Relaxed structures from a DFT study of an adlayer of OH on N-terminated ε-TaN(10-11)

They can include metastable forms and reference structures, such as a clean host or a free molecule. Learned potentials proposed many of the starting structures, and made any amorphous part.

A slab (H6N48O6Ta48), relaxed in rev-vdW-DF2 with the first 56 atoms held:
108
Lattice="10.7408 0 0 0 10.4199 0 0 0 25" pbc="T T F"
N 3.712 1.023 6
N 9.083 3.628 6
N 3.712 6.233 6
N 9.083 8.838 6
Ta 5.541 0 6.553
Ta 0.17 2.605 6.553
Ta 5.541 5.21 6.553
Ta 0.17 7.815 6.553
Ta 2.224 0 6.961
N 7.594 0.559 6.961
Ta 7.594 2.605 6.961
N 2.224 3.164 6.961
Ta 2.224 5.21 6.961
N 7.594 5.769 6.961
Ta 7.594 7.815 6.961
N 2.224 8.374 6.961
Ta 9.648 0 7.369
Ta 4.277 2.605 7.369
Ta 9.648 5.21 7.369
Ta 4.277 7.815 7.369
N 0.735 1.023 7.922
N 6.106 3.628 7.922
N 0.735 6.233 7.922
N 6.106 8.838 7.922
N 5.292 1.023 8.447
N 10.662 3.628 8.447
N 5.292 6.233 8.447
N 10.662 8.838 8.447
Ta 7.12 0 9
Ta 1.75 2.605 9
Ta 7.12 5.21 9
Ta 1.75 7.815 9
Ta 3.803 0 9.408
N 9.174 0.559 9.408
Ta 9.174 2.605 9.408
N 3.803 3.164 9.408
Ta 3.803 5.21 9.408
N 9.174 5.769 9.408
Ta 9.174 7.815 9.408
N 3.803 8.374 9.408
Ta 0.486 0 9.816
Ta 5.857 2.605 9.816
Ta 0.486 5.21 9.816
Ta 5.857 7.815 9.816
N 2.315 1.023 10.369
N 7.685 3.628 10.369
N 2.315 6.233 10.369
N 7.685 8.838 10.369
N 6.872 1.023 10.894
N 1.501 3.628 10.894
N 6.872 6.233 10.894
N 1.501 8.838 10.894
Ta 8.7 0 11.447
Ta 3.33 2.605 11.447
Ta 8.7 5.21 11.447
Ta 3.33 7.815 11.447
Ta 0.017 2.578 11.843
Ta 5.388 10.412 11.843
N 10.739 0.533 11.859
N 5.386 3.163 11.862
Ta 5.393 5.205 11.851
N 0.011 5.752 11.85
Ta 0.011 7.795 11.854
N 5.376 8.366 11.86
Ta 7.444 2.62 12.286
Ta 2.067 5.203 12.252
Ta 7.425 7.817 12.281
Ta 2.049 10.412 12.263
N 3.894 1.026 12.784
N 9.271 3.615 12.8
N 3.901 6.237 12.783
N 9.249 8.825 12.816
N 8.435 1.022 13.43
N 3.055 3.594 13.364
N 8.445 6.2 13.351
N 3.029 8.805 13.379
Ta 4.947 2.573 13.925
Ta 10.364 5.119 13.916
Ta 4.917 7.781 13.929
Ta 10.313 10.34 13.928
Ta 6.848 0.004 14.202
Ta 1.485 2.557 14.193
N 6.942 3.281 14.249
Ta 1.462 7.782 14.223
N 1.593 0.55 14.305
Ta 6.891 5.26 14.307
N 1.64 5.778 14.268
N 6.929 8.45 14.259
Ta 3.667 0.053 14.614
Ta 3.674 5.245 14.618
Ta 9.007 7.732 14.711
Ta 8.968 2.671 14.791
N 5.382 0.933 15.145
N 0.056 3.476 15.134
N 10.729 8.714 15.143
N 5.309 6.187 15.18
O 9.753 0.925 15.729
O 10.082 6.172 15.701
O 4.303 3.628 15.759
O 4.233 8.854 15.774
O 7.746 6.629 15.991
H 6.868 7.009 16.198
H 9.476 5.72 16.323
H 10.452 0.989 16.405
H 5.01 3.721 16.427
H 4.906 8.99 16.466
O 8.196 3.022 16.581
H 8.723 2.719 17.341

A slab (H6N48O6Ta48), relaxed in rev-vdW-DF2 with the first 56 atoms held:
108
Lattice="10.7408 0 0 0 10.4199 0 0 0 25" pbc="T T F"
N 3.712 1.023 6
N 9.083 3.628 6
N 3.712 6.233 6
N 9.083 8.838 6
Ta 5.541 0 6.553
Ta 0.17 2.605 6.553
Ta 5.541 5.21 6.553
Ta 0.17 7.815 6.553
Ta 2.224 0 6.961
N 7.594 0.559 6.961
Ta 7.594 2.605 6.961
N 2.224 3.164 6.961
Ta 2.224 5.21 6.961
N 7.594 5.769 6.961
Ta 7.594 7.815 6.961
N 2.224 8.374 6.961
Ta 9.648 0 7.369
Ta 4.277 2.605 7.369
Ta 9.648 5.21 7.369
Ta 4.277 7.815 7.369
N 0.735 1.023 7.922
N 6.106 3.628 7.922
N 0.735 6.233 7.922
N 6.106 8.838 7.922
N 5.292 1.023 8.447
N 10.662 3.628 8.447
N 5.292 6.233 8.447
N 10.662 8.838 8.447
Ta 7.12 0 9
Ta 1.75 2.605 9
Ta 7.12 5.21 9
Ta 1.75 7.815 9
Ta 3.803 0 9.408
N 9.174 0.559 9.408
Ta 9.174 2.605 9.408
N 3.803 3.164 9.408
Ta 3.803 5.21 9.408
N 9.174 5.769 9.408
Ta 9.174 7.815 9.408
N 3.803 8.374 9.408
Ta 0.486 0 9.816
Ta 5.857 2.605 9.816
Ta 0.486 5.21 9.816
Ta 5.857 7.815 9.816
N 2.315 1.023 10.369
N 7.685 3.628 10.369
N 2.315 6.233 10.369
N 7.685 8.838 10.369
N 6.872 1.023 10.894
N 1.501 3.628 10.894
N 6.872 6.233 10.894
N 1.501 8.838 10.894
Ta 8.7 0 11.447
Ta 3.33 2.605 11.447
Ta 8.7 5.21 11.447
Ta 3.33 7.815 11.447
Ta 0.011 2.584 11.845
Ta 5.389 5.199 11.844
Ta 0.011 7.794 11.845
Ta 5.389 10.409 11.844
N 0.002 0.539 11.856
N 5.382 3.153 11.86
N 0.002 5.749 11.856
N 5.382 8.363 11.86
Ta 7.441 2.609 12.278
Ta 2.055 5.204 12.264
Ta 7.441 7.819 12.278
Ta 2.055 10.414 12.264
N 3.893 1.022 12.786
N 9.258 3.62 12.804
N 3.893 6.232 12.786
N 9.258 8.83 12.804
N 8.438 1.015 13.425
N 3.047 3.595 13.374
N 8.438 6.225 13.425
N 3.047 8.805 13.374
Ta 4.938 2.561 13.923
Ta 10.331 5.133 13.919
Ta 4.938 7.771 13.924
Ta 10.331 10.343 13.918
Ta 6.847 0.004 14.202
Ta 1.472 2.567 14.2
N 6.932 3.242 14.233
Ta 6.848 5.214 14.202
Ta 1.472 7.777 14.199
N 6.932 8.452 14.233
N 1.608 0.561 14.305
N 1.608 5.771 14.305
Ta 3.681 0.037 14.619
Ta 3.681 5.247 14.619
Ta 8.967 2.644 14.787
Ta 8.967 7.855 14.787
N 5.378 0.936 15.146
N 0.039 3.492 15.141
N 5.378 6.146 15.146
N 0.039 8.702 15.141
O 9.776 0.914 15.72
O 9.776 6.124 15.72
O 4.315 3.628 15.755
O 4.315 8.838 15.755
H 10.471 0.976 16.399
H 5.036 3.721 16.407
H 10.473 6.188 16.397
H 5.036 8.932 16.408
O 8.137 2.915 16.556
O 8.138 8.127 16.556
H 8.638 2.589 17.324
H 8.638 7.8 17.324

A slab (H6N48O6Ta48), relaxed in rev-vdW-DF2 with the first 56 atoms held:
108
Lattice="10.7408 0 0 0 10.4199 0 0 0 25" pbc="T T F"
N 3.712 1.023 6
N 9.083 3.628 6
N 3.712 6.233 6
N 9.083 8.838 6
Ta 5.541 0 6.553
Ta 0.17 2.605 6.553
Ta 5.541 5.21 6.553
Ta 0.17 7.815 6.553
Ta 2.224 0 6.961
N 7.594 0.559 6.961
Ta 7.594 2.605 6.961
N 2.224 3.164 6.961
Ta 2.224 5.21 6.961
N 7.594 5.769 6.961
Ta 7.594 7.815 6.961
N 2.224 8.374 6.961
Ta 9.648 0 7.369
Ta 4.277 2.605 7.369
Ta 9.648 5.21 7.369
Ta 4.277 7.815 7.369
N 0.735 1.023 7.922
N 6.106 3.628 7.922
N 0.735 6.233 7.922
N 6.106 8.838 7.922
N 5.292 1.023 8.447
N 10.662 3.628 8.447
N 5.292 6.233 8.447
N 10.662 8.838 8.447
Ta 7.12 0 9
Ta 1.75 2.605 9
Ta 7.12 5.21 9
Ta 1.75 7.815 9
Ta 3.803 0 9.408
N 9.174 0.559 9.408
Ta 9.174 2.605 9.408
N 3.803 3.164 9.408
Ta 3.803 5.21 9.408
N 9.174 5.769 9.408
Ta 9.174 7.815 9.408
N 3.803 8.374 9.408
Ta 0.486 0 9.816
Ta 5.857 2.605 9.816
Ta 0.486 5.21 9.816
Ta 5.857 7.815 9.816
N 2.315 1.023 10.369
N 7.685 3.628 10.369
N 2.315 6.233 10.369
N 7.685 8.838 10.369
N 6.872 1.023 10.894
N 1.501 3.628 10.894
N 6.872 6.233 10.894
N 1.501 8.838 10.894
Ta 8.7 0 11.447
Ta 3.33 2.605 11.447
Ta 8.7 5.21 11.447
Ta 3.33 7.815 11.447
Ta 0.016 2.579 11.845
N 0.011 5.755 11.849
Ta 5.389 10.41 11.839
N 0 0.535 11.863
N 5.386 3.162 11.863
Ta 5.394 5.203 11.851
Ta 0.012 7.798 11.857
N 5.376 8.364 11.858
Ta 7.445 2.619 12.287
Ta 2.067 5.202 12.252
Ta 7.425 7.817 12.278
Ta 2.054 10.412 12.259
N 3.899 1.025 12.781
N 9.271 3.616 12.798
N 3.901 6.234 12.782
N 9.249 8.83 12.819
N 8.432 1.022 13.418
N 3.05 3.589 13.369
N 8.445 6.202 13.351
N 3.03 8.803 13.378
Ta 4.949 2.57 13.927
Ta 10.361 5.124 13.912
Ta 4.917 7.777 13.926
Ta 10.318 10.345 13.943
Ta 1.48 2.554 14.205
Ta 1.461 7.785 14.227
Ta 6.854 10.418 14.202
N 1.607 0.549 14.285
N 6.951 3.274 14.257
Ta 6.895 5.256 14.307
N 1.639 5.782 14.267
N 6.922 8.443 14.252
Ta 3.668 0.049 14.614
Ta 3.672 5.242 14.617
Ta 8.999 7.742 14.715
Ta 8.981 2.657 14.795
N 5.387 0.928 15.142
N 0.048 3.498 15.125
N 10.723 8.713 15.148
N 5.31 6.182 15.177
O 9.917 0.98 15.747
O 10.081 6.183 15.697
O 4.299 3.624 15.758
O 4.226 8.849 15.773
O 7.744 6.63 15.996
H 6.862 7.002 16.201
H 9.481 5.731 16.324
H 9.434 0.463 16.414
H 4.999 3.715 16.433
H 4.891 8.98 16.473
O 8.211 2.906 16.603
H 8.824 2.696 17.33

A slab (H8N48O8Ta48), relaxed in rev-vdW-DF2 with the first 56 atoms held:
112
Lattice="10.7408 0 0 0 10.4199 0 0 0 25" pbc="T T F"
N 3.712 1.023 6
N 9.083 3.628 6
N 3.712 6.233 6
N 9.083 8.838 6
Ta 5.541 0 6.553
Ta 0.17 2.605 6.553
Ta 5.541 5.21 6.553
Ta 0.17 7.815 6.553
Ta 2.224 0 6.961
N 7.594 0.559 6.961
Ta 7.594 2.605 6.961
N 2.224 3.164 6.961
Ta 2.224 5.21 6.961
N 7.594 5.769 6.961
Ta 7.594 7.815 6.961
N 2.224 8.374 6.961
Ta 9.648 0 7.369
Ta 4.277 2.605 7.369
Ta 9.648 5.21 7.369
Ta 4.277 7.815 7.369
N 0.735 1.023 7.922
N 6.106 3.628 7.922
N 0.735 6.233 7.922
N 6.106 8.838 7.922
N 5.292 1.023 8.447
N 10.662 3.628 8.447
N 5.292 6.233 8.447
N 10.662 8.838 8.447
Ta 7.12 0 9
Ta 1.75 2.605 9
Ta 7.12 5.21 9
Ta 1.75 7.815 9
Ta 3.803 0 9.408
N 9.174 0.559 9.408
Ta 9.174 2.605 9.408
N 3.803 3.164 9.408
Ta 3.803 5.21 9.408
N 9.174 5.769 9.408
Ta 9.174 7.815 9.408
N 3.803 8.374 9.408
Ta 0.486 0 9.816
Ta 5.857 2.605 9.816
Ta 0.486 5.21 9.816
Ta 5.857 7.815 9.816
N 2.315 1.023 10.369
N 7.685 3.628 10.369
N 2.315 6.233 10.369
N 7.685 8.838 10.369
N 6.872 1.023 10.894
N 1.501 3.628 10.894
N 6.872 6.233 10.894
N 1.501 8.838 10.894
Ta 8.7 0 11.447
Ta 3.33 2.605 11.447
Ta 8.7 5.21 11.447
Ta 3.33 7.815 11.447
Ta 0.006 2.595 11.84
Ta 5.378 5.202 11.839
Ta 0.006 7.806 11.839
Ta 5.374 10.413 11.839
N 0.008 0.548 11.854
N 5.38 3.153 11.854
N 0.012 5.757 11.853
N 5.38 8.367 11.855
Ta 7.448 2.604 12.271
Ta 2.082 5.208 12.266
Ta 7.45 7.817 12.269
Ta 2.076 10.417 12.268
N 3.884 1.018 12.805
N 9.257 3.622 12.806
N 3.892 6.231 12.805
N 9.257 8.833 12.806
N 8.432 1 13.427
N 3.066 3.606 13.424
N 8.439 6.214 13.425
N 3.053 8.814 13.411
Ta 4.96 2.549 13.907
Ta 10.348 5.145 13.905
Ta 4.967 7.763 13.914
Ta 10.332 10.355 13.909
N 1.582 0.61 14.227
Ta 1.447 2.59 14.18
N 6.945 3.223 14.226
Ta 6.819 5.201 14.181
N 1.584 5.825 14.223
Ta 1.438 7.805 14.181
N 6.949 8.442 14.225
Ta 6.806 10.418 14.186
Ta 3.598 0.004 14.788
Ta 8.973 2.629 14.783
Ta 3.606 5.257 14.773
Ta 8.957 7.837 14.797
N 5.367 0.912 15.13
N 0.02 3.504 15.133
N 5.397 6.124 15.133
N 0.005 8.72 15.128
O 9.79 0.911 15.707
O 4.397 3.534 15.71
O 9.794 6.109 15.675
O 4.506 8.745 15.75
H 3.975 8.186 16.349
H 10.471 0.916 16.406
H 5.085 3.552 16.403
H 10.362 6.126 16.466
O 2.785 0.228 16.569
O 8.16 2.927 16.55
O 2.875 5.694 16.565
O 8.206 7.976 16.593
H 7.28 8.256 16.681
H 3.372 0.026 17.318
H 8.686 2.669 17.327
H 3.419 5.42 17.324

A slab (H8N48O8Ta48), relaxed in rev-vdW-DF2 with the first 56 atoms held:
112
Lattice="10.7408 0 0 0 10.4199 0 0 0 25" pbc="T T F"
N 3.712 1.023 6
N 9.083 3.628 6
N 3.712 6.233 6
N 9.083 8.838 6
Ta 5.541 0 6.553
Ta 0.17 2.605 6.553
Ta 5.541 5.21 6.553
Ta 0.17 7.815 6.553
Ta 2.224 0 6.961
N 7.594 0.559 6.961
Ta 7.594 2.605 6.961
N 2.224 3.164 6.961
Ta 2.224 5.21 6.961
N 7.594 5.769 6.961
Ta 7.594 7.815 6.961
N 2.224 8.374 6.961
Ta 9.648 0 7.369
Ta 4.277 2.605 7.369
Ta 9.648 5.21 7.369
Ta 4.277 7.815 7.369
N 0.735 1.023 7.922
N 6.106 3.628 7.922
N 0.735 6.233 7.922
N 6.106 8.838 7.922
N 5.292 1.023 8.447
N 10.662 3.628 8.447
N 5.292 6.233 8.447
N 10.662 8.838 8.447
Ta 7.12 0 9
Ta 1.75 2.605 9
Ta 7.12 5.21 9
Ta 1.75 7.815 9
Ta 3.803 0 9.408
N 9.174 0.559 9.408
Ta 9.174 2.605 9.408
N 3.803 3.164 9.408
Ta 3.803 5.21 9.408
N 9.174 5.769 9.408
Ta 9.174 7.815 9.408
N 3.803 8.374 9.408
Ta 0.486 0 9.816
Ta 5.857 2.605 9.816
Ta 0.486 5.21 9.816
Ta 5.857 7.815 9.816
N 2.315 1.023 10.369
N 7.685 3.628 10.369
N 2.315 6.233 10.369
N 7.685 8.838 10.369
N 6.872 1.023 10.894
N 1.501 3.628 10.894
N 6.872 6.233 10.894
N 1.501 8.838 10.894
Ta 8.7 0 11.447
Ta 3.33 2.605 11.447
Ta 8.7 5.21 11.447
Ta 3.33 7.815 11.447
Ta 0.009 2.601 11.848
Ta 5.389 5.191 11.842
N 0.022 5.78 11.85
N 5.391 8.369 11.845
Ta 5.375 10.413 11.845
N 0.003 0.552 11.859
N 5.369 3.143 11.852
Ta 0.011 7.824 11.853
Ta 7.426 2.597 12.251
Ta 2.099 5.221 12.26
Ta 7.454 7.804 12.27
Ta 2.053 10.418 12.275
N 3.866 1.01 12.811
N 9.261 3.641 12.818
N 3.916 6.222 12.787
N 9.259 8.842 12.808
N 3.07 8.801 13.349
N 8.423 1.015 13.4
N 3.061 3.617 13.426
N 8.448 6.19 13.466
Ta 4.925 2.53 13.912
Ta 10.434 5.212 13.885
Ta 4.995 7.742 13.9
Ta 10.286 10.379 13.931
Ta 6.809 0.007 14.202
Ta 1.453 2.604 14.186
N 6.902 3.107 14.232
N 1.625 5.897 14.21
N 6.964 8.453 14.198
N 1.551 0.626 14.254
Ta 6.851 5.155 14.306
Ta 1.488 7.88 14.281
Ta 8.956 2.717 14.663
Ta 3.618 10.33 14.714
Ta 3.608 5.274 14.773
Ta 8.968 7.841 14.791
N 5.325 0.902 15.145
N 0.029 3.553 15.122
N 5.41 6.113 15.149
N 10.676 8.806 15.184
O 9.583 1.061 15.736
O 4.391 3.533 15.718
O 9.985 6.159 15.728
O 4.702 8.77 15.71
O 8.174 4.292 15.863
O 2.371 9.252 16
H 8.83 4.933 16.244
H 1.475 9.594 16.203
H 4.077 8.32 16.314
H 5.067 3.553 16.42
H 10.714 6.276 16.367
H 10.232 1.189 16.453
O 8.061 7.657 16.516
O 2.801 5.617 16.55
H 7.143 7.977 16.567
H 3.305 5.314 17.325

A slab (H8N48O8Ta48), relaxed in rev-vdW-DF2 with the first 56 atoms held:
112
Lattice="10.7408 0 0 0 10.4199 0 0 0 25" pbc="T T F"
N 3.712 1.023 6
N 9.083 3.628 6
N 3.712 6.233 6
N 9.083 8.838 6
Ta 5.541 0 6.553
Ta 0.17 2.605 6.553
Ta 5.541 5.21 6.553
Ta 0.17 7.815 6.553
Ta 2.224 0 6.961
N 7.594 0.559 6.961
Ta 7.594 2.605 6.961
N 2.224 3.164 6.961
Ta 2.224 5.21 6.961
N 7.594 5.769 6.961
Ta 7.594 7.815 6.961
N 2.224 8.374 6.961
Ta 9.648 0 7.369
Ta 4.277 2.605 7.369
Ta 9.648 5.21 7.369
Ta 4.277 7.815 7.369
N 0.735 1.023 7.922
N 6.106 3.628 7.922
N 0.735 6.233 7.922
N 6.106 8.838 7.922
N 5.292 1.023 8.447
N 10.662 3.628 8.447
N 5.292 6.233 8.447
N 10.662 8.838 8.447
Ta 7.12 0 9
Ta 1.75 2.605 9
Ta 7.12 5.21 9
Ta 1.75 7.815 9
Ta 3.803 0 9.408
N 9.174 0.559 9.408
Ta 9.174 2.605 9.408
N 3.803 3.164 9.408
Ta 3.803 5.21 9.408
N 9.174 5.769 9.408
Ta 9.174 7.815 9.408
N 3.803 8.374 9.408
Ta 0.486 0 9.816
Ta 5.857 2.605 9.816
Ta 0.486 5.21 9.816
Ta 5.857 7.815 9.816
N 2.315 1.023 10.369
N 7.685 3.628 10.369
N 2.315 6.233 10.369
N 7.685 8.838 10.369
N 6.872 1.023 10.894
N 1.501 3.628 10.894
N 6.872 6.233 10.894
N 1.501 8.838 10.894
Ta 8.7 0 11.447
Ta 3.33 2.605 11.447
Ta 8.7 5.21 11.447
Ta 3.33 7.815 11.447
Ta 0.006 2.598 11.839
Ta 5.377 5.199 11.839
Ta 0.006 7.808 11.839
Ta 5.377 10.409 11.839
N 0.009 0.552 11.856
N 5.381 3.152 11.853
N 0.009 5.762 11.855
N 5.381 8.362 11.853
Ta 2.079 0.002 12.271
Ta 7.451 2.602 12.265
Ta 2.079 5.212 12.271
Ta 7.451 7.812 12.265
N 3.887 1.017 12.807
N 9.26 3.626 12.805
N 3.887 6.227 12.807
N 9.26 8.836 12.805
N 8.426 1 13.409
N 3.065 3.607 13.425
N 8.426 6.21 13.409
N 3.065 8.818 13.425
Ta 4.974 2.534 13.908
Ta 10.331 5.16 13.916
Ta 4.974 7.744 13.908
Ta 10.331 10.37 13.916
N 1.578 0.625 14.228
Ta 1.44 2.603 14.185
N 6.959 3.21 14.225
Ta 6.815 5.193 14.179
N 1.578 5.835 14.228
Ta 1.44 7.813 14.185
N 6.959 8.42 14.225
Ta 6.815 10.403 14.179
Ta 3.59 0.016 14.797
Ta 8.973 2.627 14.782
Ta 3.59 5.226 14.797
Ta 8.973 7.836 14.782
N 5.383 0.896 15.125
N 0.008 3.523 15.13
N 5.383 6.106 15.125
N 0.008 8.733 15.13
O 4.421 3.498 15.674
O 4.421 8.709 15.674
O 9.866 0.946 15.752
O 9.866 6.156 15.752
H 9.353 0.395 16.372
H 9.353 5.604 16.372
H 4.955 3.489 16.489
H 4.955 8.698 16.489
O 2.844 0.149 16.594
O 8.224 2.952 16.584
O 2.844 5.358 16.593
O 8.223 8.16 16.584
H 1.93 0.458 16.698
H 1.93 5.667 16.698
H 8.812 2.71 17.322
H 8.812 7.917 17.322

A slab (H8N48O8Ta48), relaxed in rev-vdW-DF2 with the first 56 atoms held:
112
Lattice="10.7408 0 0 0 10.4199 0 0 0 25" pbc="T T F"
N 3.712 1.023 6
N 9.083 3.628 6
N 3.712 6.233 6
N 9.083 8.838 6
Ta 5.541 0 6.553
Ta 0.17 2.605 6.553
Ta 5.541 5.21 6.553
Ta 0.17 7.815 6.553
Ta 2.224 0 6.961
N 7.594 0.559 6.961
Ta 7.594 2.605 6.961
N 2.224 3.164 6.961
Ta 2.224 5.21 6.961
N 7.594 5.769 6.961
Ta 7.594 7.815 6.961
N 2.224 8.374 6.961
Ta 9.648 0 7.369
Ta 4.277 2.605 7.369
Ta 9.648 5.21 7.369
Ta 4.277 7.815 7.369
N 0.735 1.023 7.922
N 6.106 3.628 7.922
N 0.735 6.233 7.922
N 6.106 8.838 7.922
N 5.292 1.023 8.447
N 10.662 3.628 8.447
N 5.292 6.233 8.447
N 10.662 8.838 8.447
Ta 7.12 0 9
Ta 1.75 2.605 9
Ta 7.12 5.21 9
Ta 1.75 7.815 9
Ta 3.803 0 9.408
N 9.174 0.559 9.408
Ta 9.174 2.605 9.408
N 3.803 3.164 9.408
Ta 3.803 5.21 9.408
N 9.174 5.769 9.408
Ta 9.174 7.815 9.408
N 3.803 8.374 9.408
Ta 0.486 0 9.816
Ta 5.857 2.605 9.816
Ta 0.486 5.21 9.816
Ta 5.857 7.815 9.816
N 2.315 1.023 10.369
N 7.685 3.628 10.369
N 2.315 6.233 10.369
N 7.685 8.838 10.369
N 6.872 1.023 10.894
N 1.501 3.628 10.894
N 6.872 6.233 10.894
N 1.501 8.838 10.894
Ta 8.7 0 11.447
Ta 3.33 2.605 11.447
Ta 8.7 5.21 11.447
Ta 3.33 7.815 11.447
Ta 0.011 2.599 11.845
Ta 5.389 5.192 11.844
N 5.391 8.372 11.844
Ta 5.375 10.416 11.848
N 0.003 0.551 11.858
N 5.371 3.146 11.854
N 0.021 5.779 11.851
Ta 0.012 7.822 11.854
Ta 7.431 2.597 12.247
Ta 2.1 5.221 12.261
Ta 7.452 7.804 12.271
Ta 2.052 10.418 12.273
N 3.866 1.015 12.813
N 9.266 3.639 12.817
N 3.917 6.224 12.785
N 9.259 8.84 12.807
N 3.069 8.803 13.35
N 8.424 1.012 13.399
N 3.058 3.618 13.412
N 8.439 6.183 13.471
Ta 4.93 2.533 13.922
Ta 10.437 5.209 13.888
Ta 4.993 7.749 13.897
Ta 10.286 10.375 13.929
Ta 6.806 0.012 14.207
N 1.545 0.62 14.249
Ta 1.461 2.6 14.183
N 6.916 3.102 14.217
N 1.632 5.89 14.217
N 6.964 8.459 14.196
Ta 6.846 5.149 14.333
Ta 1.49 7.876 14.281
Ta 8.96 2.711 14.659
Ta 3.611 10.338 14.716
Ta 3.616 5.265 14.779
Ta 8.969 7.836 14.788
N 0.035 3.548 15.117
N 5.401 6.137 15.141
N 5.317 0.906 15.153
N 10.676 8.8 15.183
O 9.578 1.054 15.735
O 4.547 3.593 15.713
O 9.995 6.159 15.731
O 4.702 8.782 15.707
O 8.191 4.292 15.849
O 2.371 9.258 16.008
H 8.84 4.933 16.239
H 1.47 9.592 16.203
H 4.079 8.333 16.314
H 10.723 6.284 16.368
H 10.223 1.178 16.456
H 4.237 3.104 16.495
O 8.043 7.616 16.501
H 7.124 7.933 16.548
O 2.816 5.523 16.573
H 3.399 5.325 17.328

A slab (H10N48O10Ta48), relaxed in rev-vdW-DF2 with the first 56 atoms held:
116
Lattice="10.7408 0 0 0 10.4199 0 0 0 25" pbc="T T F"
N 3.712 1.023 6
N 9.083 3.628 6
N 3.712 6.233 6
N 9.083 8.838 6
Ta 5.541 0 6.553
Ta 0.17 2.605 6.553
Ta 5.541 5.21 6.553
Ta 0.17 7.815 6.553
Ta 2.224 0 6.961
N 7.594 0.559 6.961
Ta 7.594 2.605 6.961
N 2.224 3.164 6.961
Ta 2.224 5.21 6.961
N 7.594 5.769 6.961
Ta 7.594 7.815 6.961
N 2.224 8.374 6.961
Ta 9.648 0 7.369
Ta 4.277 2.605 7.369
Ta 9.648 5.21 7.369
Ta 4.277 7.815 7.369
N 0.735 1.023 7.922
N 6.106 3.628 7.922
N 0.735 6.233 7.922
N 6.106 8.838 7.922
N 5.292 1.023 8.447
N 10.662 3.628 8.447
N 5.292 6.233 8.447
N 10.662 8.838 8.447
Ta 7.12 0 9
Ta 1.75 2.605 9
Ta 7.12 5.21 9
Ta 1.75 7.815 9
Ta 3.803 0 9.408
N 9.174 0.559 9.408
Ta 9.174 2.605 9.408
N 3.803 3.164 9.408
Ta 3.803 5.21 9.408
N 9.174 5.769 9.408
Ta 9.174 7.815 9.408
N 3.803 8.374 9.408
Ta 0.486 0 9.816
Ta 5.857 2.605 9.816
Ta 0.486 5.21 9.816
Ta 5.857 7.815 9.816
N 2.315 1.023 10.369
N 7.685 3.628 10.369
N 2.315 6.233 10.369
N 7.685 8.838 10.369
N 6.872 1.023 10.894
N 1.501 3.628 10.894
N 6.872 6.233 10.894
N 1.501 8.838 10.894
Ta 8.7 0 11.447
Ta 3.33 2.605 11.447
Ta 8.7 5.21 11.447
Ta 3.33 7.815 11.447
N 0.015 0.553 11.848
Ta 0.006 2.602 11.849
N 5.381 3.176 11.845
N 0.016 5.763 11.848
Ta 0.006 7.812 11.849
N 5.381 8.386 11.845
Ta 5.385 0.007 11.851
Ta 5.385 5.217 11.851
Ta 2.093 -0.001 12.247
Ta 2.093 5.21 12.247
Ta 7.434 2.609 12.268
Ta 7.434 7.818 12.268
N 3.898 1.024 12.792
N 9.254 3.626 12.843
N 3.898 6.234 12.792
N 9.254 8.836 12.844
N 8.46 0.978 13.439
N 3.053 3.613 13.39
N 8.46 6.187 13.439
N 3.053 8.823 13.39
Ta 4.949 2.571 13.902
Ta 10.41 5.163 13.882
Ta 4.949 7.781 13.902
Ta 10.41 10.373 13.882
N 1.61 0.618 14.194
Ta 1.456 2.611 14.162
N 6.901 3.221 14.174
N 1.61 5.828 14.193
Ta 1.456 7.821 14.162
N 6.901 8.431 14.174
Ta 6.879 0.031 14.446
Ta 6.879 5.241 14.446
Ta 3.582 0.032 14.776
Ta 8.951 2.598 14.773
Ta 3.582 5.242 14.777
Ta 8.951 7.808 14.773
N 0.015 3.529 15.112
N 0.015 8.739 15.112
N 5.297 0.97 15.157
N 5.296 6.18 15.158
O 10.038 0.971 15.702
O 10.038 6.181 15.702
O 4.493 3.584 15.75
O 8.223 4.265 15.847
O 4.493 8.795 15.75
O 8.223 9.475 15.847
O 7.682 1.534 16.019
O 7.682 6.743 16.019
H 0.092 1.128 16.247
H 6.854 2.015 16.211
H 0.092 6.338 16.247
H 6.854 7.225 16.212
H 8.83 4.895 16.299
H 8.829 10.105 16.3
H 3.989 3.021 16.366
H 3.989 8.232 16.367
O 2.751 0.3 16.567
O 2.753 5.508 16.568
H 3.316 0.052 17.319
H 3.317 5.258 17.321
